Relaxed structures from a DFT study of Mo on Ru's site at the coherent twin boundary on (111) in Ru (Fm-3m)

They can include metastable forms and reference structures, such as a clean host or a free molecule. Learned potentials proposed many of the starting structures, and made any amorphous part.

A guest at one site (MoRu191), relaxed in r2SCAN:
192
Lattice="8.0305 -4.6364 0 0 9.2729 0 0 0 34.8831" pbc="T T T"
Ru 4.016 -2.318 0.04
Ru 6.692 -2.319 0.04
Ru 0.002 0.001 0.036
Ru 2.677 0.001 0.037
Ru 5.352 0.001 0.036
Ru 1.339 2.318 0.037
Ru 4.015 2.318 0.037
Ru 6.692 2.318 0.04
Ru 0.001 4.637 0.04
Ru 2.677 4.634 0.036
Ru 5.353 4.637 0.04
Ru 1.338 6.955 0.04
Ru 5.354 -3.091 2.232
Ru 8.029 -3.092 2.226
Ru 4.016 -0.773 2.226
Ru 6.694 -0.774 2.233
Ru 2.677 1.545 2.229
Ru 5.355 1.545 2.226
Ru 1.338 3.865 2.226
Ru 4.015 3.865 2.226
Ru 6.69 3.862 2.233
Ru 0 6.182 2.232
Ru 2.677 6.185 2.233
Ru 1.337 8.5 2.226
Ru 6.694 -3.862 4.393
Ru 5.352 -1.545 4.393
Ru 8.026 -1.543 4.391
Ru 1.342 0.775 4.395
Ru 4.012 0.775 4.395
Ru 6.691 0.774 4.393
Ru 2.677 3.087 4.395
Ru 5.358 3.093 4.391
Ru 1.338 5.407 4.393
Ru 4.016 5.407 4.393
Ru 0.002 7.728 4.393
Ru 2.677 7.722 4.391
Ru 6.69 -2.315 6.624
Ru 0.007 0.004 6.624
Ru 2.677 -0.011 6.612
Ru 5.347 0.004 6.624
Ru 8.027 0.001 6.624
Ru 1.329 2.324 6.612
Ru 4.025 2.324 6.612
Ru 6.695 2.321 6.624
Ru 2.677 4.629 6.624
Ru 5.357 4.637 6.624
Ru 1.34 6.951 6.624
Ru 4.014 6.951 6.624
Ru 5.354 -3.091 8.762
Ru 8.023 -3.096 8.762
Ru 4.023 -0.777 8.762
Ru 6.692 -0.773 8.762
Mo 2.677 1.545 8.762
Ru 5.361 1.541 8.762
Ru 1.339 3.872 8.762
Ru 4.015 3.872 8.762
Ru 6.692 3.864 8.762
Ru 0 6.182 8.762
Ru 2.677 6.182 8.762
Ru 1.331 8.496 8.762
Ru 6.69 -2.315 10.899
Ru 0.007 0.004 10.9
Ru 2.677 -0.011 10.911
Ru 5.347 0.004 10.9
Ru 8.027 0.001 10.899
Ru 1.329 2.324 10.911
Ru 4.025 2.324 10.911
Ru 6.695 2.321 10.899
Ru 2.677 4.629 10.9
Ru 5.357 4.637 10.899
Ru 1.34 6.951 10.899
Ru 4.014 6.951 10.899
Ru 6.694 -3.862 13.13
Ru 5.352 -1.545 13.13
Ru 8.026 -1.543 13.132
Ru 1.342 0.775 13.128
Ru 4.012 0.775 13.128
Ru 6.691 0.774 13.13
Ru 2.677 3.087 13.128
Ru 5.358 3.093 13.132
Ru 1.338 5.407 13.13
Ru 4.016 5.407 13.13
Ru 0.002 7.728 13.13
Ru 2.677 7.722 13.132
Ru 5.354 -3.091 15.292
Ru 8.029 -3.092 15.297
Ru 4.016 -0.773 15.297
Ru 6.694 -0.774 15.29
Ru 2.677 1.545 15.295
Ru 5.355 1.545 15.297
Ru 1.338 3.865 15.297
Ru 4.015 3.865 15.297
Ru 6.69 3.862 15.29
Ru 0 6.182 15.292
Ru 2.677 6.185 15.29
Ru 1.337 8.5 15.297
Ru 4.016 -2.318 17.483
Ru 6.692 -2.319 17.483
Ru 0.002 0.001 17.488
Ru 2.677 0.001 17.486
Ru 5.352 0.001 17.488
Ru 1.339 2.318 17.486
Ru 4.015 2.318 17.486
Ru 6.692 2.318 17.483
Ru 0.001 4.637 17.483
Ru 2.677 4.634 17.488
Ru 5.353 4.637 17.483
Ru 1.338 6.955 17.483
Ru 6.692 -3.864 19.676
Ru 2.677 -1.546 19.676
Ru 5.354 -1.546 19.676
Ru 1.337 0.772 19.675
Ru 4.016 0.772 19.675
Ru 6.693 0.773 19.676
Ru -0.001 3.091 19.676
Ru 2.677 3.092 19.675
Ru 5.354 3.091 19.676
Ru 1.338 5.41 19.676
Ru 4.015 5.41 19.676
Ru 0 7.727 19.676
Ru 5.354 -3.091 21.841
Ru 1.339 -0.773 21.84
Ru 4.015 -0.773 21.84
Ru 6.692 -0.773 21.841
Ru 0 1.546 21.84
Ru 2.677 1.545 21.843
Ru 5.354 1.546 21.84
Ru 1.338 3.863 21.84
Ru 4.015 3.863 21.84
Ru 6.692 3.864 21.841
Ru 0 6.182 21.841
Ru 2.677 6.182 21.841
Ru 4.015 -2.318 24.066
Ru 6.692 -2.318 24.066
Ru 0 0 24.067
Ru 2.677 0 24.066
Ru 5.354 0 24.067
Ru 1.338 2.318 24.066
Ru 4.016 2.318 24.066
Ru 6.692 2.318 24.066
Ru 0 4.636 24.066
Ru 2.677 4.636 24.067
Ru 5.354 4.636 24.066
Ru 1.339 6.955 24.066
Ru 6.692 -3.864 26.203
Ru 2.677 -1.545 26.203
Ru 5.354 -1.546 26.203
Ru 1.339 0.773 26.203
Ru 4.015 0.773 26.203
Ru 6.692 0.773 26.203
Ru 0 3.091 26.203
Ru 2.677 3.091 26.203
Ru 5.354 3.091 26.203
Ru 1.338 5.409 26.203
Ru 4.015 5.409 26.203
Ru 0 7.727 26.203
Ru 4.015 -2.318 28.34
Ru 6.692 -2.318 28.34
Ru 0 0 28.34
Ru 2.677 0 28.341
Ru 5.354 0 28.34
Ru 1.338 2.318 28.341
Ru 4.016 2.318 28.341
Ru 6.692 2.318 28.34
Ru 0 4.636 28.34
Ru 2.677 4.636 28.34
Ru 5.354 4.636 28.34
Ru 1.339 6.955 28.34
Ru 5.354 -3.091 30.566
Ru 1.339 -0.773 30.566
Ru 4.015 -0.773 30.566
Ru 6.692 -0.773 30.566
Ru 0 1.546 30.566
Ru 2.677 1.545 30.564
Ru 5.354 1.546 30.566
Ru 1.338 3.863 30.566
Ru 4.015 3.863 30.566
Ru 6.692 3.864 30.566
Ru 0 6.182 30.566
Ru 2.677 6.182 30.566
Ru 6.692 -3.864 32.731
Ru 2.677 -1.546 32.731
Ru 5.354 -1.546 32.731
Ru 1.337 0.772 32.732
Ru 4.016 0.772 32.732
Ru 6.693 0.773 32.731
Ru -0.001 3.091 32.731
Ru 2.677 3.092 32.732
Ru 5.354 3.091 32.731
Ru 1.338 5.41 32.731
Ru 4.015 5.41 32.731
Ru 0 7.727 32.731

A guest at one site (MoRu191), relaxed in r2SCAN:
192
Lattice="8.0305 -4.6364 0 0 9.2729 0 0 0 34.8831" pbc="T T T"
Ru 4.017 -2.319 0.042
Ru 6.692 -2.317 0.036
Ru 0 0 0.036
Ru 2.678 0 0.036
Ru 5.354 0 0.04
Ru 1.339 2.319 0.036
Ru 4.014 2.317 0.042
Ru 6.691 2.318 0.036
Ru 0 4.638 0.042
Ru 2.677 4.636 0.04
Ru 5.353 4.636 0.036
Ru 1.339 6.954 0.036
Ru 5.348 -3.088 2.223
Ru 1.337 -0.772 2.226
Ru 4.015 -0.772 2.229
Ru 6.691 -0.774 2.229
Ru 0 1.544 2.226
Ru 2.682 1.549 2.223
Ru 5.355 1.545 2.229
Ru 1.339 3.863 2.229
Ru 4.016 3.865 2.229
Ru 6.694 3.865 2.226
Ru 0 6.176 2.223
Ru 2.676 6.182 2.229
Ru 6.685 -3.859 4.386
Ru 2.67 -1.541 4.398
Ru 5.352 -1.549 4.396
Ru 1.346 0.777 4.386
Ru 4.013 0.776 4.396
Ru 6.696 0.773 4.396
Ru 0 3.083 4.398
Ru 2.678 3.087 4.396
Ru 5.361 3.095 4.398
Ru 1.335 5.41 4.396
Ru 4.018 5.412 4.396
Ru 0 7.719 4.386
Ru 4.016 -2.319 6.627
Ru 6.683 -2.307 6.623
Mo 0 0 6.628
Ru 2.691 0.002 6.623
Ru 5.354 0 6.624
Ru 1.347 2.329 6.623
Ru 4.014 2.318 6.627
Ru 6.687 2.305 6.623
Ru 0 4.637 6.627
Ru 2.677 4.636 6.624
Ru 5.34 4.639 6.623
Ru 1.343 6.942 6.623
Ru 5.357 -3.093 8.761
Ru 1.343 -0.775 8.768
Ru 4.015 -0.773 8.766
Ru 6.693 -0.772 8.766
Ru 2.673 1.543 8.761
Ru 5.353 1.546 8.766
Ru 0 1.551 8.768
Ru 1.338 3.864 8.766
Ru 4.015 3.863 8.766
Ru 6.688 3.861 8.768
Ru 0 6.186 8.761
Ru 2.677 6.182 8.766
Ru 4.017 -2.319 10.898
Ru 6.689 -2.314 10.913
Ru 0 0 10.889
Ru 2.682 0.001 10.913
Ru 5.354 0 10.899
Ru 1.342 2.322 10.913
Ru 4.014 2.317 10.898
Ru 6.691 2.313 10.913
Ru 0 4.638 10.898
Ru 2.677 4.636 10.899
Ru 5.349 4.638 10.913
Ru 1.34 6.95 10.913
Ru 6.693 -3.864 13.13
Ru 2.676 -1.545 13.127
Ru 5.355 -1.546 13.127
Ru 1.337 0.772 13.13
Ru 4.014 0.772 13.127
Ru 6.692 0.774 13.127
Ru 0 3.09 13.127
Ru 2.675 3.09 13.127
Ru 5.354 3.091 13.127
Ru 1.339 5.411 13.127
Ru 4.016 5.408 13.127
Ru 0 7.729 13.13
Ru 5.353 -3.091 15.292
Ru 1.339 -0.773 15.294
Ru 4.015 -0.772 15.295
Ru 6.692 -0.773 15.295
Ru 0 1.546 15.294
Ru 2.677 1.546 15.292
Ru 5.354 1.545 15.295
Ru 1.339 3.864 15.295
Ru 4.015 3.864 15.295
Ru 6.692 3.863 15.294
Ru 0 6.181 15.292
Ru 2.677 6.182 15.295
Ru 4.015 -2.318 17.484
Ru 6.692 -2.318 17.485
Ru 0 0 17.484
Ru 2.677 0 17.485
Ru 5.354 0 17.483
Ru 1.338 2.318 17.485
Ru 4.015 2.318 17.484
Ru 6.692 2.318 17.485
Ru 0 4.637 17.484
Ru 2.677 4.636 17.483
Ru 5.354 4.636 17.485
Ru 1.338 6.955 17.485
Ru 6.692 -3.864 19.674
Ru 2.677 -1.545 19.675
Ru 5.354 -1.546 19.675
Ru 1.338 0.773 19.674
Ru 4.015 0.773 19.675
Ru 6.692 0.773 19.675
Ru 0 3.091 19.675
Ru 2.677 3.091 19.675
Ru 5.354 3.091 19.675
Ru 1.338 5.409 19.675
Ru 4.015 5.409 19.675
Ru 0 7.727 19.674
Ru 5.354 -3.091 21.84
Ru 1.339 -0.773 21.84
Ru 4.015 -0.773 21.84
Ru 6.692 -0.773 21.84
Ru 0 1.546 21.84
Ru 2.677 1.545 21.84
Ru 5.354 1.545 21.84
Ru 1.338 3.864 21.84
Ru 4.015 3.864 21.84
Ru 6.692 3.864 21.84
Ru 0 6.182 21.84
Ru 2.677 6.182 21.84
Ru 4.015 -2.318 24.065
Ru 6.692 -2.318 24.065
Ru 0 0 24.065
Ru 2.677 0 24.065
Ru 5.354 0 24.066
Ru 1.338 2.318 24.065
Ru 4.015 2.318 24.065
Ru 6.692 2.318 24.065
Ru 0 4.636 24.065
Ru 2.677 4.636 24.066
Ru 5.354 4.636 24.065
Ru 1.338 6.955 24.065
Ru 6.692 -3.864 26.202
Ru 2.677 -1.545 26.202
Ru 5.354 -1.545 26.202
Ru 1.338 0.773 26.202
Ru 4.015 0.773 26.202
Ru 6.692 0.773 26.202
Ru 0 3.091 26.202
Ru 2.677 3.091 26.202
Ru 5.354 3.091 26.202
Ru 1.338 5.409 26.202
Ru 4.015 5.409 26.202
Ru 0 7.727 26.202
Ru 4.015 -2.318 28.339
Ru 6.692 -2.318 28.34
Ru 0 0 28.338
Ru 2.677 0 28.34
Ru 5.354 0 28.339
Ru 1.338 2.318 28.34
Ru 4.015 2.318 28.339
Ru 6.692 2.318 28.34
Ru 0 4.636 28.339
Ru 2.677 4.636 28.339
Ru 5.354 4.637 28.34
Ru 1.338 6.955 28.34
Ru 5.353 -3.09 30.565
Ru 1.338 -0.773 30.565
Ru 4.016 -0.773 30.565
Ru 6.692 -0.773 30.565
Ru 0 1.546 30.565
Ru 2.678 1.546 30.565
Ru 5.354 1.545 30.565
Ru 1.339 3.864 30.565
Ru 4.015 3.864 30.565
Ru 6.692 3.864 30.565
Ru 0 6.181 30.565
Ru 2.677 6.182 30.565
Ru 6.692 -3.864 32.729
Ru 2.676 -1.545 32.728
Ru 5.354 -1.545 32.731
Ru 1.339 0.773 32.729
Ru 4.015 0.772 32.731
Ru 6.692 0.773 32.731
Ru 0 3.09 32.728
Ru 2.677 3.091 32.731
Ru 5.355 3.092 32.728
Ru 1.339 5.409 32.731
Ru 4.015 5.409 32.731
Ru 0 7.727 32.729

A guest at one site (MoRu191), relaxed in r2SCAN:
192
Lattice="8.0305 -4.6364 0 0 9.2729 0 0 0 34.8831" pbc="T T T"
Ru 6.686 -2.315 0.032
Ru 0.002 0.001 0.035
Ru 2.675 0.001 0.035
Ru 5.353 0.002 0.036
Ru 8.029 -0.001 0.036
Ru 1.338 2.316 0.035
Ru 4.021 2.322 0.032
Ru 6.694 2.318 0.036
Ru 2.678 4.635 0.036
Ru 5.354 4.638 0.036
Ru 1.338 6.948 0.032
Ru 4.013 6.954 0.036
Ru 5.353 -3.088 2.229
Ru 8.025 -3.088 2.216
Ru 4.009 -0.769 2.234
Ru 6.689 -0.773 2.229
Ru 2.682 1.549 2.216
Ru 5.355 1.548 2.229
Ru 1.338 3.857 2.234
Ru 4.018 3.863 2.229
Ru 6.698 3.867 2.234
Ru 0.002 6.18 2.229
Ru 2.675 6.18 2.229
Ru 1.338 8.494 2.216
Ru 5.355 -1.546 4.397
Ru 8.029 -1.537 4.399
Mo 1.338 0.773 4.39
Ru 4.023 0.77 4.399
Ru 6.692 0.773 4.397
Ru 2.678 3.099 4.399
Ru 5.352 3.09 4.397
Ru 8.024 3.085 4.399
Ru 1.338 5.411 4.397
Ru 4.015 5.409 4.397
Ru 6.684 5.406 4.399
Ru 2.683 7.722 4.399
Ru 4.016 -2.313 6.627
Ru 6.696 -2.321 6.625
Ru 2.684 -0.004 6.639
Ru 5.35 -0.004 6.627
Ru 1.338 2.326 6.639
Ru 4.011 2.316 6.625
Ru 6.691 2.323 6.627
Ru 0.005 4.635 6.627
Ru 2.672 4.635 6.627
Ru 5.358 4.633 6.627
Ru 8.024 4.632 6.639
Ru 1.338 6.96 6.625
Ru 5.354 -3.092 8.765
Ru 8.03 -3.09 8.77
Ru 4.017 -0.774 8.77
Ru 6.693 -0.772 8.765
Ru 2.678 1.546 8.77
Ru 5.354 1.545 8.765
Ru 1.338 3.865 8.77
Ru 4.015 3.864 8.765
Ru 6.691 3.863 8.77
Ru -0.001 6.182 8.765
Ru 2.677 6.182 8.765
Ru 1.338 8.499 8.77
Ru 4.015 -2.319 10.901
Ru 6.692 -2.318 10.901
Ru 0.001 0 10.907
Ru 2.676 0 10.907
Ru 5.354 0 10.901
Ru 1.338 2.317 10.907
Ru 4.015 2.318 10.901
Ru 6.692 2.317 10.901
Ru -0.001 4.637 10.901
Ru 2.677 4.637 10.901
Ru 5.353 4.637 10.901
Ru 1.338 6.955 10.901
Ru 6.691 -3.864 13.129
Ru 2.677 -1.546 13.129
Ru 5.353 -1.545 13.128
Ru 1.338 0.773 13.129
Ru 4.016 0.773 13.129
Ru 6.692 0.773 13.13
Ru 0 3.091 13.129
Ru 2.677 3.091 13.129
Ru 5.354 3.091 13.128
Ru 1.338 5.409 13.128
Ru 4.015 5.409 13.13
Ru 0 7.727 13.129
Ru 5.354 -3.091 15.294
Ru 1.338 -0.773 15.294
Ru 4.015 -0.773 15.293
Ru 6.692 -0.773 15.294
Ru -0.001 1.546 15.294
Ru 2.677 1.546 15.294
Ru 5.354 1.546 15.294
Ru 1.338 3.864 15.293
Ru 4.015 3.864 15.294
Ru 6.692 3.864 15.293
Ru 0 6.182 15.294
Ru 2.677 6.182 15.294
Ru 4.015 -2.318 17.484
Ru 6.692 -2.318 17.484
Ru 0 0 17.484
Ru 2.677 0 17.484
Ru 5.354 0 17.484
Ru 1.338 2.318 17.484
Ru 4.015 2.318 17.484
Ru 6.692 2.318 17.484
Ru 0 4.636 17.484
Ru 2.677 4.636 17.484
Ru 5.354 4.636 17.484
Ru 1.338 6.955 17.484
Ru 6.692 -3.864 19.674
Ru 2.677 -1.546 19.674
Ru 5.354 -1.545 19.674
Ru 1.338 0.773 19.675
Ru 4.015 0.773 19.674
Ru 6.692 0.773 19.674
Ru 0 3.091 19.674
Ru 2.677 3.091 19.674
Ru 5.354 3.091 19.674
Ru 1.338 5.409 19.674
Ru 4.015 5.409 19.674
Ru 0 7.727 19.674
Ru 5.354 -3.091 21.84
Ru 1.338 -0.772 21.84
Ru 4.015 -0.773 21.839
Ru 6.692 -0.773 21.84
Ru 0 1.545 21.84
Ru 2.677 1.545 21.84
Ru 5.353 1.545 21.84
Ru 1.338 3.864 21.839
Ru 4.015 3.863 21.84
Ru 6.692 3.864 21.839
Ru 0 6.182 21.84
Ru 2.677 6.182 21.84
Ru 4.015 -2.318 24.064
Ru 6.692 -2.318 24.065
Ru 0 0 24.065
Ru 2.677 0 24.065
Ru 5.354 0 24.064
Ru 1.338 2.318 24.065
Ru 4.016 2.318 24.065
Ru 6.692 2.318 24.064
Ru 0 4.636 24.064
Ru 2.677 4.636 24.064
Ru 5.354 4.637 24.064
Ru 1.338 6.954 24.065
Ru 6.692 -3.864 26.202
Ru 2.677 -1.545 26.202
Ru 5.354 -1.545 26.201
Ru 1.338 0.773 26.201
Ru 4.015 0.773 26.202
Ru 6.692 0.773 26.201
Ru 0 3.091 26.202
Ru 2.677 3.091 26.202
Ru 5.354 3.091 26.201
Ru 1.338 5.409 26.201
Ru 4.015 5.409 26.201
Ru 0 7.727 26.202
Ru 4.015 -2.318 28.338
Ru 6.691 -2.318 28.338
Ru 2.678 -0.001 28.339
Ru 5.354 0 28.338
Ru 1.338 2.319 28.339
Ru 4.016 2.319 28.338
Ru 6.692 2.318 28.338
Ru 0 4.637 28.338
Ru 2.677 4.637 28.338
Ru 5.354 4.636 28.338
Ru 8.03 4.636 28.339
Ru 1.338 6.954 28.338
Ru 5.353 -3.092 30.565
Ru 1.338 -0.773 30.562
Ru 4.014 -0.772 30.561
Ru 6.693 -0.772 30.565
Ru 0 1.545 30.562
Ru 2.677 1.545 30.562
Ru 5.354 1.545 30.565
Ru 1.338 3.862 30.561
Ru 4.015 3.864 30.565
Ru 6.693 3.864 30.561
Ru -0.001 6.182 30.565
Ru 2.678 6.182 30.565
Ru 2.678 -1.546 32.727
Ru 5.355 -1.546 32.734
Ru 1.338 0.773 32.728
Ru 4.016 0.772 32.727
Ru 6.692 0.773 32.731
Ru 0.001 3.092 32.727
Ru 2.676 3.092 32.727
Ru 5.352 3.09 32.734
Ru 8.029 3.091 32.727
Ru 1.338 5.411 32.734
Ru 4.015 5.409 32.731
Ru 6.691 5.408 32.727

A guest at one site (MoRu191), relaxed in r2SCAN:
192
Lattice="8.0305 -4.6364 0 0 9.2729 0 0 0 34.8831" pbc="T T T"
Ru 6.692 -2.316 0.038
Ru 0.006 0.003 0.041
Ru 2.677 -0.007 0.028
Ru 5.348 0.003 0.041
Ru 8.028 -0.001 0.038
Ru 1.333 2.322 0.028
Ru 4.021 2.322 0.028
Ru 6.692 2.321 0.038
Ru 2.677 4.63 0.041
Ru 5.356 4.635 0.038
Ru 1.341 6.954 0.038
Ru 4.013 6.954 0.038
Ru 5.354 -3.091 2.232
Ru 8.02 -3.088 2.232
Ru 4.019 -0.783 2.232
Ru 6.691 -0.772 2.231
Mo 2.677 1.545 2.237
Ru 5.365 1.548 2.232
Ru 1.331 3.872 2.232
Ru 4.023 3.872 2.232
Ru 6.693 3.864 2.231
Ru 0 6.182 2.232
Ru 2.677 6.181 2.231
Ru 1.335 8.49 2.232
Ru 2.677 -1.538 4.396
Ru 5.357 -1.545 4.4
Ru 1.333 0.77 4.411
Ru 4.02 0.77 4.411
Ru 6.694 0.77 4.4
Ru 0.007 3.087 4.396
Ru 2.677 3.097 4.411
Ru 5.347 3.087 4.396
Ru 8.027 3.091 4.4
Ru 1.34 5.412 4.4
Ru 4.013 5.412 4.4
Ru 6.691 5.406 4.4
Ru 4.017 -2.317 6.629
Ru 6.693 -2.32 6.629
Ru 2.677 0.001 6.629
Ru 5.36 -0.003 6.633
Ru 1.339 2.318 6.629
Ru 4.014 2.318 6.629
Ru 6.692 2.316 6.629
Ru 0.002 4.637 6.629
Ru 2.677 4.643 6.633
Ru 5.352 4.637 6.629
Ru 8.025 4.633 6.633
Ru 1.337 6.956 6.629
Ru 5.354 -3.091 8.764
Ru 1.339 -0.773 8.767
Ru 4.015 -0.773 8.767
Ru 6.692 -0.773 8.763
Ru 0 1.546 8.767
Ru 2.677 1.545 8.765
Ru 5.354 1.546 8.767
Ru 1.338 3.863 8.767
Ru 4.016 3.863 8.767
Ru 6.692 3.864 8.763
Ru 0 6.182 8.764
Ru 2.677 6.182 8.763
Ru 4.016 -2.318 10.902
Ru 6.692 -2.319 10.902
Ru 0 0 10.903
Ru 2.677 0 10.902
Ru 5.354 0 10.903
Ru 1.338 2.318 10.902
Ru 4.015 2.318 10.902
Ru 6.693 2.317 10.902
Ru 0.001 4.637 10.902
Ru 2.677 4.637 10.903
Ru 5.353 4.637 10.902
Ru 1.337 6.955 10.902
Ru 6.692 -3.864 13.127
Ru 2.677 -1.546 13.128
Ru 5.354 -1.545 13.127
Ru 1.338 0.773 13.128
Ru 4.016 0.773 13.128
Ru 6.692 0.773 13.127
Ru 0 3.091 13.128
Ru 2.677 3.091 13.128
Ru 5.354 3.091 13.128
Ru 1.338 5.409 13.127
Ru 4.015 5.409 13.127
Ru 0 7.728 13.127
Ru 5.354 -3.091 15.293
Ru 1.338 -0.773 15.293
Ru 4.015 -0.773 15.293
Ru 6.692 -0.773 15.293
Ru 0 1.545 15.293
Ru 2.677 1.545 15.292
Ru 5.354 1.545 15.293
Ru 1.338 3.864 15.293
Ru 4.015 3.864 15.293
Ru 6.692 3.864 15.293
Ru 0 6.182 15.293
Ru 2.677 6.182 15.293
Ru 4.015 -2.318 17.483
Ru 6.692 -2.318 17.483
Ru 0 0 17.483
Ru 2.677 0 17.483
Ru 5.354 0 17.483
Ru 1.338 2.318 17.483
Ru 4.015 2.318 17.483
Ru 6.692 2.318 17.483
Ru 0 4.636 17.483
Ru 2.677 4.636 17.483
Ru 5.354 4.636 17.483
Ru 1.339 6.955 17.483
Ru 6.692 -3.864 19.673
Ru 2.677 -1.546 19.673
Ru 5.354 -1.545 19.673
Ru 1.339 0.773 19.673
Ru 4.015 0.773 19.673
Ru 6.692 0.773 19.673
Ru 0 3.091 19.673
Ru 2.677 3.091 19.673
Ru 5.354 3.091 19.673
Ru 1.338 5.409 19.673
Ru 4.015 5.409 19.673
Ru 0 7.727 19.673
Ru 5.354 -3.091 21.838
Ru 1.338 -0.773 21.839
Ru 4.015 -0.773 21.839
Ru 6.692 -0.773 21.839
Ru 0 1.545 21.839
Ru 2.677 1.545 21.838
Ru 5.354 1.545 21.839
Ru 1.339 3.864 21.839
Ru 4.015 3.864 21.839
Ru 6.692 3.864 21.839
Ru 0 6.182 21.838
Ru 2.677 6.182 21.839
Ru 4.015 -2.318 24.064
Ru 6.693 -2.318 24.064
Ru 0 0 24.064
Ru 2.677 -0.001 24.064
Ru 5.354 0 24.064
Ru 1.338 2.319 24.064
Ru 4.016 2.319 24.064
Ru 6.692 2.318 24.064
Ru 0 4.636 24.064
Ru 2.677 4.636 24.064
Ru 5.354 4.636 24.064
Ru 1.339 6.955 24.064
Ru 6.692 -3.864 26.201
Ru 2.677 -1.546 26.201
Ru 5.354 -1.546 26.201
Ru 1.338 0.773 26.201
Ru 4.015 0.773 26.201
Ru 6.692 0.773 26.201
Ru -0.001 3.091 26.201
Ru 2.677 3.091 26.201
Ru 5.354 3.091 26.201
Ru 1.338 5.409 26.201
Ru 4.016 5.409 26.201
Ru 0 7.727 26.201
Ru 4.016 -2.318 28.339
Ru 6.692 -2.319 28.339
Ru 0.002 0.001 28.335
Ru 2.677 0 28.337
Ru 5.352 0.001 28.335
Ru 1.338 2.318 28.337
Ru 4.015 2.318 28.337
Ru 6.692 2.318 28.339
Ru 0.001 4.637 28.339
Ru 2.677 4.634 28.335
Ru 5.353 4.637 28.339
Ru 1.338 6.955 28.339
Ru 5.354 -3.091 30.565
Ru 1.337 -0.773 30.561
Ru 4.017 -0.773 30.561
Ru 6.693 -0.773 30.568
Ru -0.001 1.544 30.561
Ru 2.677 1.545 30.561
Ru 5.354 1.544 30.561
Ru 1.339 3.865 30.561
Ru 4.015 3.865 30.561
Ru 6.691 3.863 30.568
Ru 0 6.182 30.565
Ru 2.677 6.183 30.568
Ru 6.693 -3.862 32.729
Ru 5.352 -1.546 32.729
Ru 8.026 -1.543 32.724
Ru 1.34 0.774 32.727
Ru 4.013 0.774 32.727
Ru 6.692 0.775 32.729
Ru 2.677 3.089 32.727
Ru 5.358 3.094 32.724
Ru 1.337 5.408 32.729
Ru 4.017 5.408 32.729
Ru 0.002 7.727 32.729
Ru 2.677 7.722 32.724
